Relaxed structures from a DFT study of atomic Cl adsorbed on Al-terminated Al3Ta(110)

They can include metastable forms and reference structures, such as a clean host or a free molecule. Learned potentials proposed many of the starting structures, and made any amorphous part.

A slab (Al66ClTa18), relaxed in rev-vdW-DF2 with the first 48 atoms held:
85
Lattice="10.8783 0 0 -2.7196 12.8247 0 0 0 22.5" pbc="T T F"
Al 1.36 2.138 6
Al 4.079 2.138 6
Al 6.799 2.138 6
Al 9.518 2.138 6
Al -1.36 6.412 6
Al 1.36 6.412 6
Al 4.079 6.412 6
Al 6.799 6.412 6
Al -1.36 10.687 6
Al 1.36 10.687 6
Al 4.079 10.687 6
Al 6.799 10.687 6
Al 0 0 7.36
Ta 2.72 0 7.36
Al 5.439 0 7.36
Ta 8.159 0 7.36
Ta 0 4.275 7.36
Al 2.72 4.275 7.36
Ta 5.439 4.275 7.36
Al 8.159 4.275 7.36
Al 0 8.55 7.36
Ta 2.72 8.55 7.36
Al 5.439 8.55 7.36
Ta 8.159 8.55 7.36
Al 1.36 2.138 8.72
Al 4.079 2.138 8.72
Al 6.799 2.138 8.72
Al 9.518 2.138 8.72
Al -1.36 6.412 8.72
Al 1.36 6.412 8.72
Al 4.079 6.412 8.72
Al 6.799 6.412 8.72
Al -1.36 10.687 8.72
Al 1.36 10.687 8.72
Al 4.079 10.687 8.72
Al 6.799 10.687 8.72
Ta 0 0 10.079
Al 2.72 0 10.079
Ta 5.439 0 10.079
Al 8.159 0 10.079
Al 0 4.275 10.079
Ta 2.72 4.275 10.079
Al 5.439 4.275 10.079
Ta 8.159 4.275 10.079
Ta 0 8.55 10.079
Al 2.72 8.55 10.079
Ta 5.439 8.55 10.079
Al 8.159 8.55 10.079
Al 1.36 2.139 11.411
Al 4.079 2.14 11.412
Al 6.797 2.134 11.414
Al 9.521 2.133 11.413
Al -1.359 6.41 11.411
Al 1.358 6.411 11.413
Al 4.078 6.414 11.413
Al 6.799 6.413 11.414
Al -1.363 10.686 11.417
Al 1.364 10.686 11.416
Al 4.083 10.684 11.421
Al 6.796 10.685 11.421
Ta 2.722 0.006 12.79
Ta 0.002 4.274 12.789
Ta 5.437 4.284 12.797
Ta 2.718 8.555 12.783
Ta 8.161 8.554 12.783
Ta 5.438 12.809 12.755
Al 2.719 4.281 13.002
Al 8.16 4.272 13.008
Al 0 8.551 12.999
Al 5.44 8.572 12.952
Al 2.725 12.815 13.016
Al 8.154 12.813 13.016
Al 1.352 2.136 14.048
Al 4.087 2.14 14.048
Al -1.362 6.419 14.047
Al 1.359 6.419 14.049
Al 6.814 2.122 14.052
Al 9.506 2.119 14.051
Al 4.079 6.426 14.055
Al 6.803 6.426 14.054
Al -1.352 10.676 14.058
Al 1.353 10.676 14.057
Al 4.069 10.687 14.139
Al 6.81 10.687 14.14
Cl 5.441 10.417 16.104

A slab (Al66ClTa18), relaxed in rev-vdW-DF2 with the first 48 atoms held:
85
Lattice="10.8783 0 0 -2.7196 12.8247 0 0 0 22.5" pbc="T T F"
Al 1.36 2.138 6
Al 4.079 2.138 6
Al 6.799 2.138 6
Al 9.518 2.138 6
Al -1.36 6.412 6
Al 1.36 6.412 6
Al 4.079 6.412 6
Al 6.799 6.412 6
Al -1.36 10.687 6
Al 1.36 10.687 6
Al 4.079 10.687 6
Al 6.799 10.687 6
Al 0 0 7.36
Ta 2.72 0 7.36
Al 5.439 0 7.36
Ta 8.159 0 7.36
Ta 0 4.275 7.36
Al 2.72 4.275 7.36
Ta 5.439 4.275 7.36
Al 8.159 4.275 7.36
Al 0 8.55 7.36
Ta 2.72 8.55 7.36
Al 5.439 8.55 7.36
Ta 8.159 8.55 7.36
Al 1.36 2.138 8.72
Al 4.079 2.138 8.72
Al 6.799 2.138 8.72
Al 9.518 2.138 8.72
Al -1.36 6.412 8.72
Al 1.36 6.412 8.72
Al 4.079 6.412 8.72
Al 6.799 6.412 8.72
Al -1.36 10.687 8.72
Al 1.36 10.687 8.72
Al 4.079 10.687 8.72
Al 6.799 10.687 8.72
Ta 0 0 10.079
Al 2.72 0 10.079
Ta 5.439 0 10.079
Al 8.159 0 10.079
Al 0 4.275 10.079
Ta 2.72 4.275 10.079
Al 5.439 4.275 10.079
Ta 8.159 4.275 10.079
Ta 0 8.55 10.079
Al 2.72 8.55 10.079
Ta 5.439 8.55 10.079
Al 8.159 8.55 10.079
Al 1.363 2.139 11.414
Al 4.079 2.142 11.415
Al 6.801 2.136 11.414
Al 9.52 2.134 11.412
Al -1.36 6.412 11.41
Al 1.362 6.416 11.398
Al 6.797 6.409 11.398
Al -1.361 10.691 11.412
Al 1.358 10.688 11.414
Al 4.08 10.683 11.415
Al 6.796 10.685 11.414
Al 4.079 6.412 11.46
Ta 2.719 0.005 12.792
Ta 0.005 4.277 12.788
Ta 5.453 4.285 12.775
Ta 2.706 8.54 12.775
Ta 8.154 8.548 12.788
Ta 5.441 12.819 12.793
Al 0 0 13
Al 5.44 0 13.009
Al 2.736 4.316 13.013
Al 8.168 4.266 12.988
Al 5.424 8.509 13.012
Al -0.009 8.559 12.988
Al -1.359 6.412 14.049
Al 1.343 6.439 14.027
Al 6.816 6.386 14.027
Al 1.368 2.145 14.051
Al 6.794 2.149 14.053
Al 9.519 2.137 14.052
Al 4.09 2.156 14.056
Al -1.359 10.688 14.053
Al 1.365 10.676 14.053
Al 4.069 10.669 14.056
Al 6.791 10.68 14.051
Al 4.08 6.413 14.279
Cl 4.083 6.415 16.47
